Relaxed structures from a DFT study of N in place of O at the 180° domain wall on (010) in polar orthorhombic (Pca21) HfO2

They can include metastable forms and reference structures, such as a clean host or a free molecule. Learned potentials proposed many of the starting structures, and made any amorphous part.

The defect with the wall at one place (Hf56NO111, charge -1), relaxed in r2SCAN+rVV10:
168
Lattice="5.013 5.2835 0 -5.013 5.2835 0 0.0002 0.0002 35.412" pbc="T T T"
O -1.272 1.379 0.224
O -3.779 6.542 0.224
O 1.234 6.542 0.224
O -1.272 6.663 0.224
Hf 0.017 2.821 1.168
Hf -2.489 5.101 1.169
Hf 2.524 5.101 1.169
Hf 0.017 8.105 1.168
O -3.136 3.32 2.143
O 1.877 3.32 2.143
O -0.629 4.604 2.143
O -0.629 9.888 2.143
O -0.62 1.961 2.904
O -3.126 5.965 2.905
O 1.887 5.965 2.905
O -0.62 7.244 2.904
Hf 0.042 0.176 3.878
Hf 0.042 5.46 3.878
Hf -2.464 7.751 3.879
Hf 2.549 7.751 3.879
O -1.212 3.874 4.849
O -3.718 4.055 4.849
O 1.295 4.055 4.849
O -1.212 9.158 4.849
O 1.289 1.413 5.253
O -1.217 6.517 5.253
O 3.796 6.517 5.253
O 1.29 6.696 5.253
Hf 0.043 2.821 6.238
Hf -2.464 5.11 6.239
Hf 2.549 5.11 6.239
Hf 0.043 8.105 6.238
O -3.126 3.325 7.198
O 1.887 3.325 7.198
O -0.619 4.608 7.198
O -0.619 9.892 7.198
O -0.635 1.965 7.959
O -3.141 5.969 7.959
O 1.872 5.969 7.959
O -0.635 7.249 7.959
Hf 0.013 0.186 8.948
Hf 0.013 5.469 8.948
Hf -2.494 7.75 8.95
Hf 2.52 7.751 8.949
O 1.228 3.906 9.879
O -1.279 4.032 9.878
O 3.734 4.032 9.878
O 1.228 9.19 9.879
O 1.258 1.383 10.316
O -1.248 6.556 10.316
O 3.765 6.555 10.317
O 1.258 6.667 10.316
Hf -0.027 2.831 11.289
Hf -2.531 5.109 11.289
Hf 2.48 5.11 11.289
Hf -0.026 8.114 11.286
O -1.886 3.326 12.239
O 3.13 3.328 12.237
O 0.621 4.616 12.237
O 0.623 9.897 12.237
O 0.625 1.964 12.994
O -1.88 5.98 12.994
O 3.129 5.979 12.997
O 0.624 7.25 12.997
Hf -0.042 0.181 13.995
Hf -0.039 5.47 14.001
Hf -2.544 7.76 13.996
Hf 2.46 7.761 14.003
O 1.207 3.878 14.941
O -1.306 4.071 14.944
O 3.712 4.069 14.948
O 1.2 9.16 14.956
O -1.278 1.424 15.345
O -3.783 6.515 15.335
O 1.228 6.52 15.348
O -1.278 6.712 15.342
Hf -0.033 2.826 16.345
Hf -2.545 5.121 16.364
Hf 2.473 5.113 16.371
Hf -0.05 8.119 16.376
O -1.849 3.345 17.316
O 3.152 3.349 17.321
O -4.338 4.592 17.341
O 0.645 4.605 17.306
O 0.668 1.946 18.002
O -1.817 5.996 18.034
O 0.671 7.234 18.05
O 3.16 6 18.051
Hf 2.485 7.761 19.049
Hf -0.003 0.203 19.096
Hf -0.011 5.464 19.053
Hf -2.556 7.72 19.107
O 1.238 3.927 20.001
O -1.269 4.047 20.01
O 1.232 9.133 20.042
O 3.748 4.053 20.059
O -1.313 1.415 20.425
N -3.781 6.538 20.432
O 1.237 6.521 20.431
O -1.225 6.686 20.421
Hf 0.008 2.783 21.371
Hf -2.546 5.141 21.368
Hf 2.485 5.112 21.398
Hf -0.011 8.099 21.41
O -1.846 3.314 22.407
O 0.683 4.568 22.407
O -1.84 8.613 22.411
O 0.668 9.845 22.437
O -1.851 5.971 23.128
O 3.162 5.959 23.137
O 0.657 7.212 23.134
O 0.632 1.952 23.167
Hf -0.032 0.167 24.103
Hf -0.036 5.44 24.087
Hf -2.546 7.74 24.093
Hf 2.481 7.751 24.08
O 1.233 3.853 25.119
O -1.273 4.054 25.117
O 3.738 4.051 25.116
O 1.235 9.133 25.12
O -1.299 1.415 25.504
O -3.801 6.491 25.512
O 1.204 6.485 25.499
O -1.299 6.696 25.497
Hf -0.033 2.801 26.461
Hf -2.538 5.102 26.463
Hf 2.471 5.107 26.458
Hf -0.033 8.081 26.457
O -1.845 3.336 27.485
O 0.66 4.57 27.485
O -1.846 8.618 27.482
O 0.66 9.853 27.484
O 0.647 1.938 28.197
O -1.859 5.971 28.196
O 3.153 5.97 28.197
O 0.649 7.22 28.194
Hf -0.042 0.163 29.165
Hf -0.041 5.448 29.166
Hf -2.548 7.747 29.165
Hf 2.465 7.745 29.167
O 1.22 3.858 30.174
O -1.287 4.054 30.174
O 3.726 4.054 30.174
O 1.22 9.141 30.174
O -1.303 1.412 30.566
O -3.809 6.5 30.566
O 1.204 6.5 30.566
O -1.302 6.696 30.566
Hf -0.045 2.809 31.531
Hf -2.552 5.105 31.532
Hf 2.462 5.104 31.532
Hf -0.046 8.093 31.531
O -1.885 3.321 32.52
O 3.128 3.321 32.52
O 0.621 4.595 32.52
O 0.621 9.878 32.52
O 0.627 1.958 33.277
O -1.88 5.959 33.277
O 3.133 5.959 33.278
O 0.627 7.242 33.277
Hf -0.022 0.178 34.241
Hf -0.022 5.461 34.241
Hf -2.529 7.741 34.242
Hf 2.484 7.741 34.242
O -1.242 3.903 35.199
O -3.748 4.018 35.198
O 1.265 4.018 35.198
O -1.242 9.186 35.199

The defect with the wall at one place (Hf56NO111, charge -1), relaxed in r2SCAN+rVV10:
168
Lattice="5.013 5.2835 0 -5.013 5.2835 0 0.0002 0.0002 35.412" pbc="T T T"
O -1.197 1.371 0.208
O -3.703 6.544 0.208
O 1.31 6.544 0.207
O -1.197 6.655 0.208
Hf 0.086 2.818 1.181
Hf -2.418 5.095 1.181
Hf 2.593 5.096 1.178
Hf 0.088 8.1 1.181
O -3.066 3.311 2.128
O 1.945 3.313 2.129
O -0.559 4.6 2.13
O -0.563 9.882 2.128
O -0.565 1.947 2.885
O -3.07 5.962 2.886
O 1.944 5.961 2.888
O -0.561 7.231 2.888
Hf 0.099 0.166 3.887
Hf 0.107 5.449 3.895
Hf -2.403 7.745 3.887
Hf 2.606 7.741 3.892
O -1.14 3.855 4.836
O -3.653 4.049 4.832
O 1.367 4.05 4.847
O -1.145 9.141 4.84
O 1.337 1.411 5.227
O -1.168 6.502 5.236
O 3.845 6.498 5.234
O 1.339 6.69 5.24
Hf -2.413 5.101 6.236
Hf 0.099 2.805 6.255
Hf 2.617 5.091 6.267
Hf 0.094 8.096 6.263
O -3.091 3.321 7.197
O 1.893 3.334 7.232
O -0.597 4.581 7.207
O -0.585 9.861 7.212
O -0.629 1.93 7.926
O -3.114 5.979 7.894
O 1.897 5.975 7.941
O -0.593 7.21 7.942
Hf 0.083 5.448 8.94
Hf 2.579 7.746 8.944
Hf 0.11 0.206 8.999
Hf -2.443 7.722 8.987
O -1.176 3.878 9.901
O -3.683 3.999 9.893
O 1.336 4.076 9.934
O -1.18 9.156 9.951
O -1.133 6.51 10.317
O 3.793 6.523 10.312
N -3.678 6.671 10.323
O 1.33 6.688 10.322
Hf 0.101 2.785 11.259
Hf -2.453 5.143 11.262
Hf 2.579 5.11 11.301
Hf 0.083 8.096 11.29
O -3.128 3.356 12.299
O 1.9 3.364 12.328
O -0.599 4.611 12.298
O -0.604 9.879 12.303
O -0.593 1.953 13.019
O 1.912 5.996 13.025
O -0.594 7.25 13.028
O -3.076 5.973 13.058
Hf 0.102 0.185 13.985
Hf 0.088 5.458 13.971
Hf -2.412 7.758 13.994
Hf 2.605 7.769 13.978
O -1.171 3.871 15.009
O -3.677 4.072 15.011
O 1.334 4.076 15.011
O -1.169 9.157 15.008
O -1.146 1.229 15.389
O 1.357 1.435 15.403
O -1.145 6.51 15.396
O 1.365 6.724 15.39
Hf 2.602 5.128 16.349
Hf 0.094 2.823 16.355
Hf -2.411 5.125 16.353
Hf 0.098 8.102 16.35
O -3.104 3.355 17.377
O 1.908 3.356 17.376
O -0.6 4.59 17.377
O -0.598 9.874 17.374
O -0.586 1.954 18.088
O -3.091 5.988 18.089
O 1.92 5.989 18.086
O -0.585 7.239 18.088
Hf 0.104 0.179 19.057
Hf 0.104 5.465 19.059
Hf -2.403 7.763 19.057
Hf 2.61 7.762 19.059
O -1.157 3.872 20.066
O -3.664 4.068 20.066
O 1.349 4.069 20.066
O -1.157 9.156 20.066
O -1.142 1.23 20.457
O -1.142 6.514 20.458
O -3.648 6.71 20.457
O 1.365 6.709 20.458
Hf 0.108 2.821 21.424
Hf -2.399 5.117 21.423
Hf 2.614 5.117 21.424
Hf 0.107 8.105 21.424
O -3.065 3.332 22.412
O 1.948 3.332 22.412
O -0.559 4.605 22.412
O -0.559 9.889 22.412
O -0.564 1.968 23.169
O -3.071 5.968 23.169
O 1.942 5.968 23.169
O -0.564 7.251 23.169
Hf 0.084 0.185 24.134
Hf 0.084 5.469 24.134
Hf -2.422 7.749 24.133
Hf 2.591 7.749 24.133
O 1.304 3.908 25.09
O -1.202 4.024 25.091
O 3.811 4.024 25.091
O 1.304 9.192 25.09
O -1.173 1.264 25.528
O -1.173 6.547 25.528
O -3.679 6.668 25.528
O 1.334 6.668 25.528
Hf 0.045 2.825 26.473
Hf -2.462 5.105 26.472
Hf 2.551 5.105 26.472
Hf 0.045 8.109 26.473
O -1.816 3.322 27.447
O -4.322 4.606 27.447
O 0.691 4.606 27.447
O -1.816 8.606 27.447
O 0.681 1.962 28.209
O -1.825 5.966 28.208
O 3.188 5.966 28.208
O 0.681 7.245 28.209
Hf 0.02 0.176 29.183
Hf 0.02 5.459 29.183
Hf -2.487 7.75 29.182
Hf 2.526 7.75 29.183
O 1.273 3.872 30.152
O -1.233 4.052 30.152
O 3.78 4.052 30.153
O 1.273 9.155 30.152
O -1.228 1.41 30.557
O -3.734 6.514 30.557
O 1.279 6.514 30.557
O -1.228 6.693 30.557
Hf 0.019 2.817 31.543
Hf -2.487 5.105 31.542
Hf 2.526 5.105 31.542
Hf 0.019 8.1 31.543
O -1.826 3.318 32.501
O -4.332 4.602 32.502
O 0.681 4.602 32.502
O -1.826 8.602 32.502
O 0.696 1.958 33.263
O -1.81 5.961 33.263
O 3.203 5.962 33.262
O 0.696 7.241 33.263
Hf 0.049 0.176 34.253
Hf 0.048 5.46 34.253
Hf -2.458 7.741 34.252
Hf 2.555 7.741 34.252
O -1.166 3.895 35.182
O -3.673 4.02 35.183
O 1.34 4.021 35.182
O -1.166 9.179 35.182

The defect with the wall at one place (Hf56NO111, charge -1), relaxed in r2SCAN+rVV10:
168
Lattice="5.013 5.2835 0 -5.013 5.2835 0 0.0002 0.0002 35.412" pbc="T T T"
O -1.261 1.381 0.217
O -3.767 6.548 0.218
O 1.246 6.548 0.218
O -1.261 6.665 0.217
Hf 0.027 2.826 1.175
Hf -2.48 5.105 1.177
Hf 2.533 5.105 1.176
Hf 0.027 8.11 1.176
O -3.126 3.323 2.137
O 1.887 3.323 2.137
O -0.619 4.609 2.137
O -0.619 9.894 2.137
O -0.616 1.962 2.898
O -3.121 5.971 2.898
O 1.892 5.971 2.898
O -0.616 7.246 2.898
Hf 0.048 0.18 3.886
Hf 0.048 5.463 3.886
Hf -2.459 7.756 3.887
Hf 2.555 7.756 3.886
O -1.2 3.877 4.843
O -3.706 4.059 4.843
O 1.306 4.06 4.842
O -1.201 9.162 4.841
O 1.291 1.416 5.247
O -1.215 6.522 5.247
O 3.798 6.522 5.247
O 1.292 6.7 5.247
Hf 0.05 2.826 6.248
Hf -2.455 5.113 6.247
Hf 2.555 5.114 6.247
Hf 0.05 8.11 6.245
O -3.12 3.327 7.196
O 1.897 3.326 7.19
O -0.609 4.615 7.192
O -0.612 9.898 7.191
O -3.139 5.976 7.95
O -0.635 1.968 7.956
O 1.875 5.976 7.955
O -0.631 7.25 7.952
Hf 0.016 0.189 8.954
Hf 0.019 5.476 8.958
Hf -2.485 7.754 8.954
Hf 2.518 7.754 8.961
O 1.234 3.909 9.866
O -1.279 4.038 9.868
O 3.74 4.036 9.871
O 1.228 9.196 9.879
O 1.262 1.382 10.304
O -1.246 6.561 10.311
O 3.767 6.557 10.316
O 1.258 6.672 10.317
Hf -0.018 2.833 11.277
Hf -2.527 5.112 11.295
Hf 2.489 5.101 11.305
Hf -0.03 8.128 11.307
O -1.874 3.326 12.228
O 3.13 3.33 12.232
O 0.621 4.623 12.218
O -4.363 4.61 12.253
O 0.628 1.965 12.964
O -1.85 5.978 12.992
O 3.123 5.98 13.01
O 0.637 7.251 13.007
Hf -0.011 0.207 14.033
Hf -0.018 5.468 13.988
Hf -2.564 7.716 14.044
Hf 2.477 7.757 13.985
O 1.232 3.932 14.931
O -1.274 4.042 14.938
O 3.742 4.047 14.99
O 1.227 9.139 14.972
O -1.317 1.412 15.365
N -3.785 6.541 15.37
O 1.233 6.525 15.37
O -1.23 6.682 15.36
Hf 0.003 2.785 16.303
Hf -2.549 5.141 16.3
Hf 2.48 5.111 16.331
Hf -0.015 8.101 16.342
O -1.854 3.315 17.338
O 0.677 4.57 17.338
O -1.847 8.612 17.343
O 0.661 9.846 17.368
O 0.625 1.955 18.101
O -1.858 5.971 18.062
O 3.155 5.958 18.071
O 0.649 7.215 18.068
Hf -0.037 0.168 19.035
Hf -0.04 5.441 19.02
Hf -2.551 7.741 19.026
Hf 2.476 7.751 19.012
O -1.277 4.055 20.049
O 3.735 4.052 20.049
O 1.229 3.855 20.051
O 1.231 9.135 20.052
O -1.303 1.417 20.436
O -3.805 6.491 20.445
O 1.201 6.486 20.431
O -1.302 6.698 20.43
Hf -0.035 2.801 21.394
Hf -2.54 5.104 21.396
Hf 2.469 5.109 21.391
Hf -0.035 8.081 21.39
O -1.843 3.339 22.42
O 0.661 4.569 22.42
O -1.844 8.622 22.418
O 0.662 9.851 22.42
O 0.647 1.937 23.128
O -1.858 5.973 23.127
O 3.154 5.972 23.127
O 0.649 7.219 23.125
Hf -0.045 0.163 24.097
Hf -0.044 5.447 24.099
Hf -2.551 7.748 24.098
Hf 2.462 7.747 24.099
O 1.218 3.853 25.114
O -1.289 4.061 25.114
O 3.724 4.061 25.114
O 1.218 9.135 25.114
O -1.304 1.421 25.494
O -3.811 6.492 25.494
O 1.202 6.492 25.494
O -1.304 6.705 25.494
Hf -0.043 2.805 26.468
Hf -2.55 5.11 26.469
Hf 2.464 5.109 26.469
Hf -0.043 8.089 26.468
O -1.854 3.339 27.479
O 3.158 3.34 27.479
O 0.651 4.577 27.479
O 0.651 9.861 27.479
O 0.648 1.94 28.189
O -1.859 5.978 28.189
O 3.154 5.978 28.189
O 0.648 7.223 28.189
Hf -0.043 0.169 29.174
Hf -0.043 5.452 29.174
Hf -2.55 7.751 29.175
Hf 2.464 7.751 29.175
O 1.214 3.862 30.168
O -1.293 4.059 30.168
O 3.72 4.059 30.168
O 1.214 9.145 30.168
O -1.297 1.416 30.559
O -3.804 6.505 30.559
O 1.209 6.505 30.559
O -1.297 6.7 30.559
Hf -0.045 2.815 31.54
Hf -2.551 5.109 31.54
Hf 2.461 5.109 31.54
Hf -0.045 8.098 31.539
O -1.885 3.324 32.514
O 3.128 3.324 32.514
O 0.621 4.601 32.514
O 0.621 9.884 32.514
O 0.635 1.961 33.271
O -1.872 5.965 33.271
O 3.141 5.965 33.271
O 0.635 7.245 33.271
Hf -0.014 0.182 34.249
Hf -0.014 5.465 34.249
Hf -2.521 7.746 34.25
Hf 2.492 7.746 34.25
O -1.231 3.905 35.193
O -3.737 4.025 35.192
O 1.276 4.025 35.192
O -1.231 9.188 35.193

The defect with the wall at one place (Hf56NO111, charge -1), relaxed in r2SCAN+rVV10:
168
Lattice="5.013 5.2835 0 -5.013 5.2835 0 0.0002 0.0002 35.412" pbc="T T T"
O -1.257 1.378 0.217
O -3.763 6.545 0.217
O 1.25 6.545 0.217
O -1.257 6.662 0.217
Hf 0.031 2.822 1.175
Hf -2.475 5.101 1.175
Hf 2.538 5.101 1.175
Hf 0.031 8.106 1.175
O -3.123 3.32 2.139
O 1.89 3.32 2.139
O -0.616 4.604 2.139
O -0.616 9.887 2.139
O -0.61 1.956 2.895
O -3.116 5.967 2.896
O 1.896 5.968 2.896
O -0.61 7.24 2.896
Hf 0.058 0.172 3.885
Hf 0.057 5.456 3.885
Hf -2.449 7.751 3.885
Hf 2.564 7.751 3.885
O -1.19 3.864 4.849
O -3.696 4.059 4.849
O 1.316 4.059 4.848
O -1.19 9.148 4.849
O 1.3 1.417 5.242
O -1.206 6.506 5.242
O 3.806 6.506 5.241
O 1.3 6.7 5.242
Hf 0.055 2.814 6.249
Hf 2.562 5.11 6.248
Hf 0.057 8.097 6.25
Hf -2.449 5.109 6.25
O -3.135 3.334 7.217
O 1.876 3.336 7.216
O -0.627 4.59 7.218
O -0.631 9.871 7.216
O -0.645 1.936 7.93
O -3.149 5.986 7.93
O 1.864 5.985 7.933
O -0.641 7.221 7.933
Hf 0.047 0.171 8.953
Hf 0.054 5.454 8.96
Hf -2.456 7.757 8.952
Hf 2.554 7.752 8.959
O -1.187 3.86 9.903
O -3.699 4.061 9.902
O 1.32 4.062 9.911
O -1.192 9.146 9.906
O 1.29 1.419 10.291
O -1.215 6.512 10.301
O 3.799 6.508 10.299
O 1.292 6.699 10.306
Hf 0.058 2.819 11.32
Hf -2.454 5.109 11.304
Hf 2.574 5.097 11.331
Hf 0.052 8.11 11.329
O -3.118 3.323 12.256
O 1.872 3.33 12.275
O -0.617 4.606 12.254
O -0.609 9.885 12.259
O -0.657 1.957 13.01
O -3.143 5.984 12.974
O 1.87 5.977 13.021
O -0.625 7.235 13.025
Hf 0.026 5.47 14.007
Hf 2.523 7.748 14.015
Hf 0.049 0.226 14.062
Hf -2.501 7.732 14.055
O -1.263 4.025 14.937
O 1.252 3.962 14.949
O 3.761 4.031 14.985
O 1.244 9.172 14.951
N 1.271 1.384 15.393
O -1.19 6.553 15.399
O 3.736 6.563 15.392
O 1.272 6.665 15.399
Hf 0.008 2.806 16.31
Hf 2.49 5.106 16.34
Hf -2.542 5.151 16.305
Hf -0.003 8.116 16.341
O -1.891 3.311 17.32
O 3.151 3.326 17.336
O 0.655 4.594 17.335
O 0.631 9.875 17.345
O 0.598 1.976 18.121
O -1.889 5.965 18.087
O 3.126 5.956 18.097
O 0.619 7.24 18.091
Hf -0.046 0.181 19.04
Hf -0.048 5.456 19.029
Hf -2.559 7.747 19.033
Hf 2.467 7.756 19.017
O -1.282 4.057 20.048
O 3.729 4.055 20.049
O 1.225 9.152 20.047
O 1.224 3.87 20.052
O -1.306 1.42 20.445
O 1.198 6.501 20.44
O -1.306 6.703 20.439
O -3.809 6.504 20.451
Hf -0.04 2.809 21.396
Hf -2.545 5.111 21.397
Hf 2.466 5.116 21.393
Hf -0.038 8.092 21.391
O -1.85 3.345 22.42
O 3.163 3.345 22.419
O 0.655 4.577 22.421
O 0.657 9.86 22.419
O 0.64 1.946 23.132
O -1.865 5.978 23.13
O 3.147 5.977 23.131
O 0.642 7.228 23.129
Hf -0.048 0.17 24.1
Hf -0.048 5.454 24.101
Hf -2.554 7.754 24.099
Hf 2.458 7.752 24.101
O 1.216 3.859 25.115
O -1.291 4.065 25.114
O 3.722 4.065 25.115
O 1.216 9.142 25.114
O -1.307 1.425 25.496
O -3.813 6.498 25.496
O 1.2 6.498 25.496
O -1.307 6.71 25.496
Hf -0.044 2.81 26.469
Hf -2.551 5.114 26.47
Hf 2.462 5.114 26.47
Hf -0.045 8.094 26.47
O -1.856 3.343 27.48
O 3.157 3.343 27.48
O 0.65 4.581 27.48
O 0.65 9.864 27.48
O 0.647 1.943 28.19
O -1.859 5.981 28.19
O 3.154 5.981 28.191
O 0.647 7.227 28.19
Hf -0.042 0.171 29.175
Hf -0.042 5.455 29.175
Hf -2.549 7.753 29.175
Hf 2.464 7.753 29.175
O 1.215 3.863 30.168
O -1.292 4.06 30.168
O 3.722 4.06 30.168
O 1.215 9.147 30.168
O -1.296 1.417 30.56
O -3.803 6.507 30.56
O 1.21 6.507 30.56
O -1.296 6.701 30.56
Hf -0.044 2.815 31.54
Hf -2.55 5.109 31.54
Hf 2.463 5.109 31.54
Hf -0.044 8.099 31.54
O -1.883 3.324 32.514
O 3.13 3.324 32.514
O 0.624 4.6 32.514
O 0.624 9.884 32.514
O 0.637 1.96 33.271
O -1.869 5.964 33.271
O 3.144 5.964 33.27
O 0.637 7.244 33.271
Hf -0.011 0.18 34.249
Hf -0.011 5.464 34.249
Hf -2.517 7.744 34.249
Hf 2.496 7.744 34.249
O -1.227 3.902 35.192
O -3.733 4.022 35.192
O 1.28 4.022 35.192
O -1.227 9.185 35.192

The defect with the wall at one place (Hf56NO111, charge -1), relaxed in r2SCAN+rVV10:
168
Lattice="5.013 5.2835 0 -5.013 5.2835 0 0.0002 0.0002 35.412" pbc="T T T"
O -1.204 1.377 0.213
O -3.71 6.545 0.213
O 1.303 6.545 0.213
O -1.204 6.66 0.213
Hf 0.083 2.82 1.173
Hf -2.423 5.1 1.172
Hf 2.59 5.099 1.172
Hf 0.083 8.104 1.173
O -3.071 3.317 2.135
O 1.942 3.317 2.135
O -0.565 4.601 2.135
O -0.565 9.885 2.135
O -0.559 1.953 2.893
O -3.066 5.964 2.892
O 1.947 5.964 2.892
O -0.559 7.236 2.893
Hf 0.108 0.168 3.883
Hf 0.108 5.452 3.883
Hf -2.399 7.747 3.882
Hf 2.614 7.747 3.882
O -1.14 3.859 4.847
O -3.646 4.054 4.847
O 1.366 4.054 4.846
O -1.14 9.143 4.847
O -1.156 6.501 5.239
O 3.856 6.501 5.239
O -3.663 6.696 5.239
O 1.351 6.696 5.239
Hf 0.105 2.807 6.248
Hf -2.399 5.104 6.249
Hf 2.612 5.105 6.247
Hf 0.107 8.09 6.249
O -3.088 3.329 7.217
O 1.923 3.331 7.216
O -0.58 4.582 7.218
O -0.584 9.863 7.216
O -0.598 1.928 7.927
O -3.103 5.98 7.927
O 1.912 5.979 7.93
O -0.594 7.213 7.93
Hf 0.096 0.162 8.952
Hf 0.105 5.444 8.959
Hf -2.407 7.749 8.951
Hf 2.603 7.745 8.957
O -1.137 3.847 9.907
O -3.65 4.056 9.903
O 1.37 4.057 9.918
O -1.142 9.132 9.911
O 1.338 1.415 10.288
O -1.167 6.496 10.297
O 3.846 6.493 10.295
O 1.34 6.695 10.301
Hf 0.103 2.805 11.324
Hf -2.409 5.101 11.305
Hf 2.622 5.091 11.335
Hf 0.098 8.095 11.331
O -3.086 3.32 12.265
O 1.898 3.333 12.299
O -0.592 4.582 12.274
O -0.58 9.862 12.28
O -0.626 1.929 12.993
O -3.112 5.981 12.961
O 1.898 5.977 13.007
O -0.591 7.209 13.009
Hf 0.085 5.449 14.009
Hf 2.581 7.745 14.012
Hf 0.113 0.206 14.067
Hf -2.44 7.723 14.056
O -1.172 3.883 14.961
O -3.68 3.995 14.954
O 1.341 4.071 14.992
O -1.175 9.16 15.012
O -1.128 6.518 15.387
O 3.797 6.529 15.383
N -3.673 6.665 15.394
O 1.335 6.679 15.393
Hf 0.109 2.789 16.323
Hf -2.443 5.14 16.326
Hf 2.587 5.106 16.364
Hf 0.093 8.102 16.354
O -3.087 3.337 17.337
O -0.554 4.632 17.334
O -0.566 9.898 17.342
O 1.943 3.346 17.367
O -0.565 1.973 18.106
O -3.05 5.954 18.143
O 1.942 5.976 18.114
O -0.564 7.268 18.116
Hf 0.076 5.466 19.036
Hf 2.59 7.759 19.047
Hf 0.087 0.196 19.051
Hf -2.425 7.749 19.061
O -3.707 3.917 20.031
O 1.304 3.917 20.034
O -1.201 4.023 20.031
O 3.814 4.029 20.03
O -1.17 1.271 20.466
O -1.169 6.549 20.473
O -3.68 6.678 20.481
O 1.339 6.681 20.468
Hf 0.043 2.832 21.393
Hf -2.462 5.113 21.389
Hf 2.549 5.117 21.385
Hf 0.045 8.112 21.388
O -1.811 3.336 22.393
O -4.316 4.607 22.393
O 0.696 4.609 22.393
O -1.813 8.618 22.39
O 3.181 5.97 23.147
O 0.673 7.255 23.15
O 0.671 1.973 23.153
O -1.834 5.97 23.15
Hf 0.01 0.183 24.098
Hf 0.009 5.467 24.099
Hf -2.497 7.757 24.097
Hf 2.516 7.756 24.099
O 1.274 3.874 25.104
O -1.232 4.064 25.104
O 3.781 4.064 25.103
O 1.274 9.158 25.104
O -1.246 1.426 25.497
O -3.753 6.511 25.498
O 1.261 6.511 25.497
O -1.246 6.71 25.497
Hf 0.015 2.817 26.463
Hf -2.492 5.119 26.463
Hf 2.521 5.118 26.463
Hf 0.015 8.101 26.463
O -1.801 3.347 27.472
O -4.307 4.588 27.472
O 0.706 4.587 27.472
O -1.801 8.63 27.472
O 0.7 1.95 28.187
O -1.806 5.983 28.187
O 3.207 5.983 28.187
O 0.7 7.233 28.187
Hf 0.013 0.175 29.171
Hf 0.013 5.459 29.17
Hf -2.493 7.756 29.17
Hf 2.52 7.757 29.17
O 1.27 3.867 30.162
O -1.236 4.063 30.162
O 3.777 4.063 30.162
O 1.27 9.151 30.162
O -1.241 1.42 30.555
O -3.747 6.51 30.555
O 1.266 6.51 30.554
O -1.241 6.703 30.555
Hf 0.012 2.817 31.536
Hf -2.495 5.111 31.535
Hf 2.518 5.111 31.535
Hf 0.012 8.101 31.536
O -1.829 3.325 32.509
O -4.335 4.602 32.509
O 0.678 4.602 32.509
O -1.829 8.608 32.509
O 0.691 1.961 33.266
O -1.815 5.965 33.266
O 3.198 5.965 33.266
O 0.691 7.244 33.266
Hf 0.043 0.18 34.245
Hf 0.042 5.463 34.246
Hf -2.464 7.744 34.245
Hf 2.549 7.744 34.245
O -1.174 3.901 35.188
O -3.681 4.022 35.189
O 1.332 4.021 35.189
O -1.174 9.184 35.188
